Relaxed surfaces of LiPb3SiSe4I3 (P63)

Miller indices refer to the conventional cell with roughly a = 11.7 Å, c = 6.4 Å. A slab's termination, or an adsorbate's site, needn't be the most stable one. Unless it was free, the lattice is the bulk crystal's, which may come from another functional.

A (10-10) slab (12 I, 4 Li, 12 Pb, 16 Se and 4 Si atoms), relaxed in r2SCAN with the first 26 atoms held:
48
Lattice="6.4074 0 0 0 11.6388 0 0 0 34.0464" pbc="T T F"
Se 5.299 2.019 11.99
Pb 3.76 5.296 12.069
Se 5.299 10.038 12.714
Se 2.096 7.421 13.259
Pb 0.556 0.523 13.904
Se 2.096 3.8 13.983
Si 1.251 5.819 14.667
Se 5.381 5.819 14.667
Pb 3.76 8.331 15.512
I 4.014 0.564 15.576
I 0.811 9.799 16.313
Pb 3.76 3.831 16.419
Se 2.096 6.237 16.757
I 0.811 2.404 17.29
Li 2.357 0 18.026
Li 5.561 0 18.026
I 4.014 9.235 18.763
Se 5.299 5.401 19.296
Pb 0.556 7.807 19.634
I 4.014 1.84 19.74
Pb 0.556 3.308 20.541
I 0.811 11.075 20.477
Se 2.177 5.819 21.386
Si 4.455 5.819 21.386
Se 5.299 7.839 22.069
Pb 3.76 11.116 22.149
I 0.822 7.723 7.126
I 4.145 3.692 8.142
Li 2.439 5.914 8.315
Li 5.602 5.993 8.338
Se 5.211 11.254 9.194
Pb 0.503 1.941 9.634
I 3.977 7.743 9.805
Pb 0.481 9.14 10.315
I 0.826 5.158 10.512
Se 2.164 11.63 11.33
Si 4.442 11.627 11.31
Se 5.258 4.204 22.812
Se 2.176 1.654 23.343
Pb 0.429 6.261 24.108
Se 2.069 9.638 24.152
Se 5.442 0.257 24.605
Si 1.299 0.071 24.763
Pb 3.497 2.817 25.619
I 4.13 6.582 25.77
Pb 4.014 9.932 26.204
I 0.788 3.982 26.444
Se 2.115 0.432 26.852

A (10-10) slab (12 I, 4 Li, 12 Pb, 16 Se and 4 Si atoms), relaxed in r2SCAN:
48
Lattice="6.4074 0 0 0 11.6388 0 0 0 34.5791" pbc="T T F"
I 4.292 8.969 7.288
Li 5.279 11.322 7.886
Se 5.245 5.311 8.527
Pb 0.378 7.798 8.802
I 4.048 1.814 8.884
I 0.864 10.954 9.686
Pb 0.481 3.281 9.831
Se 2.171 5.74 10.636
Si 4.436 5.762 10.601
Se 5.235 7.827 11.218
Pb 3.799 11.149 11.359
Se 5.346 4.203 12.041
Se 2.102 1.6 12.515
Pb 0.633 6.398 13.138
Se 2.121 9.628 13.263
Si 1.264 0.005 13.934
Se 5.393 0.012 13.95
Pb 3.767 2.538 14.776
I 4.029 6.401 14.837
I 0.832 4.016 15.553
Pb 3.765 9.662 15.704
Se 2.106 0.438 16.021
I 0.829 8.239 16.573
Li 2.374 5.832 17.278
Li 5.577 5.807 17.301
I 4.033 3.399 18.006
Se 5.31 11.201 18.558
Pb 0.561 1.976 18.875
I 4.036 7.622 19.026
I 0.826 5.238 19.742
Pb 0.563 9.101 19.803
Se 2.189 11.627 20.629
Si 4.467 11.634 20.645
Se 5.325 2.011 21.316
Pb 3.837 5.241 21.441
Se 5.305 10.038 22.064
Se 2.143 7.436 22.538
Pb 0.596 0.49 23.22
Se 2.031 3.812 23.361
Se 5.375 5.899 23.943
Si 1.232 5.877 23.978
Pb 3.685 8.358 24.748
I 4.067 0.684 24.893
I 0.844 9.825 25.695
Pb 3.582 3.841 25.777
Se 2.041 6.327 26.052
Li 2.076 0.317 26.693
I 1.088 2.67 27.291

A (21-31) slab (24 I, 8 Li, 24 Pb, 32 Se and 8 Si atoms), relaxed in r2SCAN with the first 43 atoms held:
96
Lattice="13.286 0 0 -1.0822 17.2775 0 0 0 28.4231" pbc="T T F"
I 11.844 1.648 11.389
Pb 1.543 3.238 11.494
Pb 3.481 8.951 11.639
I 9.872 9.135 11.641
Si -0.141 11.968 11.649
Li 9.059 6.236 11.668
I 8.193 3.415 11.752
I 6.221 10.903 12.004
Se 1.221 13.758 12.094
Si 4.495 1.21 12.195
I 11.911 5.647 12.153
Pb 4.834 13.993 12.165
Se 2.318 0.621 12.613
Pb 9.736 12.276 12.911
Li 7.514 8.515 13.306
Pb 5.485 4.471 13.496
Se 12.372 11.186 13.66
Se 9.328 0.044 13.762
Se 11.154 14.906 13.759
Se 5.49 1.617 14.219
Pb 10.386 2.755 14.243
Se 2.503 4.148 14.305
Se 1.363 7.752 14.321
I 3.064 11.462 14.515
I 8.754 6.206 14.664
Pb 11.739 7.797 14.769
Li 5.969 10.795 14.943
Pb 0.391 13.509 14.913
I 6.782 13.694 14.916
Si 10.055 16.527 14.923
I 5.103 7.974 15.026
I 3.131 15.462 15.278
Se 12.499 1.04 15.368
Pb 2.826 1.274 15.439
I 8.821 10.206 15.427
Si 1.404 5.768 15.469
Se 12.514 5.18 15.887
Pb 6.646 16.835 16.186
Li 4.424 13.074 16.58
Pb 2.395 9.03 16.771
Se 9.282 15.744 16.935
Se 9.146 2.187 17.034
Se 6.238 4.603 17.036
Se 1.456 8.061 7.125
Se 4.518 5.888 7.213
I 8.473 2.333 7.707
Se 6.461 15.652 7.72
Se 7.628 12.102 7.914
I 12.776 4.278 8.137
Pb 1.984 10.71 8.083
Si 3.244 7.288 8.333
I 10.346 16.215 8.327
I 9.103 6.42 8.623
Pb 3.74 15.997 8.625
Li 12.694 1.383 8.688
Se 4.323 9.323 8.847
I 2.02 0.88 8.866
Pb 6.468 4.635 8.964
Si 6.517 13.723 8.975
Li 10.235 3.87 9.281
Se 4.275 13.239 9.35
Pb -0.298 7.105 9.435
Pb 7.425 9.73 9.36
Pb 7.794 17.095 9.87
Se 2.355 6.525 10.344
Se 11.41 12.774 10.429
Se 0.85 10.145 10.635
Se 4.437 3.194 11.043
Se 7.476 14.309 10.979
Pb 12.31 15.528 11.096
Se 4.699 16.901 11.158
I 6.126 6.933 11.267
Se 2.38 6.146 17.491
Pb 7.753 7.387 17.472
Se 12.626 8.704 17.474
Se 11.433 12.212 17.648
I -0.214 15.974 17.763
I 5.532 10.612 17.896
Pb 8.457 11.961 18.028
Pb 11.712 0.803 18.105
I 4.682 0.909 18.224
Si 8.113 3.87 18.221
I 2.146 12.538 18.425
Se 9.572 5.599 18.562
Pb 12.886 5.952 18.579
Si 11.496 10.236 18.83
I 5.964 14.718 18.794
I 0.935 2.781 19.02
Se 9.344 9.567 19.245
Pb 4.887 3.733 19.352
Li 2.278 0.253 19.566
Li 3.442 14.697 19.719
Pb -0.4 13.212 19.952
Se 7.432 3.144 20.223
Se 12.627 10.489 20.721
I 1.77 15.737 21.508

A (12-30) slab (18 I, 6 Li, 18 Pb, 24 Se and 6 Si atoms), relaxed in r2SCAN with the first 40 atoms held:
72
Lattice="6.4074 0 0 0 30.7935 0 0 0 29.8309" pbc="T T F"
Pb 3.76 30.69 11.457
Se 2.096 28.305 11.948
Se 2.096 7.114 12.339
Se 2.177 15.397 12.376
Si 4.455 15.397 12.376
I 0.811 1.022 12.694
I 4.014 3.534 12.785
Se 2.096 10.772 12.84
Se 5.299 13.423 13.181
I 0.811 20.661 13.237
I 4.014 23.173 13.327
Si 1.251 8.798 13.646
Se 5.381 8.798 13.646
Se 5.299 17.081 13.682
Se 5.299 26.684 14.073
Pb 0.556 24.298 14.564
Pb 3.76 6.346 14.65
Pb 3.76 20.152 14.829
I 4.014 30.48 14.825
Li 2.357 2.2 14.915
Li 5.561 2.2 14.915
I 0.811 4.712 15.006
Pb 0.556 15.041 15.001
Pb 0.556 28.846 15.181
Pb 3.76 10.894 15.267
Se 2.096 8.509 15.757
Se 2.096 18.111 16.149
Se 2.177 26.394 16.185
Si 4.455 26.394 16.185
I 0.811 12.019 16.504
I 4.014 14.532 16.594
Se 2.096 21.769 16.65
I 0.811 0.865 17.046
Se 5.299 24.421 16.991
I 4.014 3.377 17.137
Si 1.251 19.796 17.455
Se 5.381 19.796 17.455
Se 5.299 28.079 17.492
Se 5.299 6.888 17.883
Pb 0.556 4.502 18.374
Pb 3.976 28.764 7.663
Se 2.09 26.856 8.504
I 0.678 20.414 8.846
I 3.955 23.343 8.835
Se 2.058 30.463 8.885
Si 1.287 28.538 9.848
Se 5.418 28.413 10.074
Se 5.215 15.563 10.235
Li 5.435 21.793 10.528
Li 2.255 21.907 10.459
Pb 0.644 13.533 10.944
Pb 3.578 25.765 10.852
I 3.869 19.418 11.083
Pb 0.314 18.222 11.231
Pb 3.802 9.093 11.32
I 0.738 24.464 11.251
Pb 0.599 26.099 18.511
I 3.942 10.729 18.58
Pb 3.518 16.97 18.6
I 0.665 15.775 18.748
Pb 3.847 21.659 18.887
Pb 0.374 9.428 18.979
Li 2.231 13.399 19.303
Li 5.459 13.286 19.372
Se 2.012 19.629 19.596
Se 2.214 6.78 19.757
Si 4.491 6.654 19.983
Se 5.262 4.729 20.946
I 0.751 11.85 20.996
I 3.882 14.778 20.985
Se 5.294 8.337 21.326
Pb 0.772 6.428 22.168
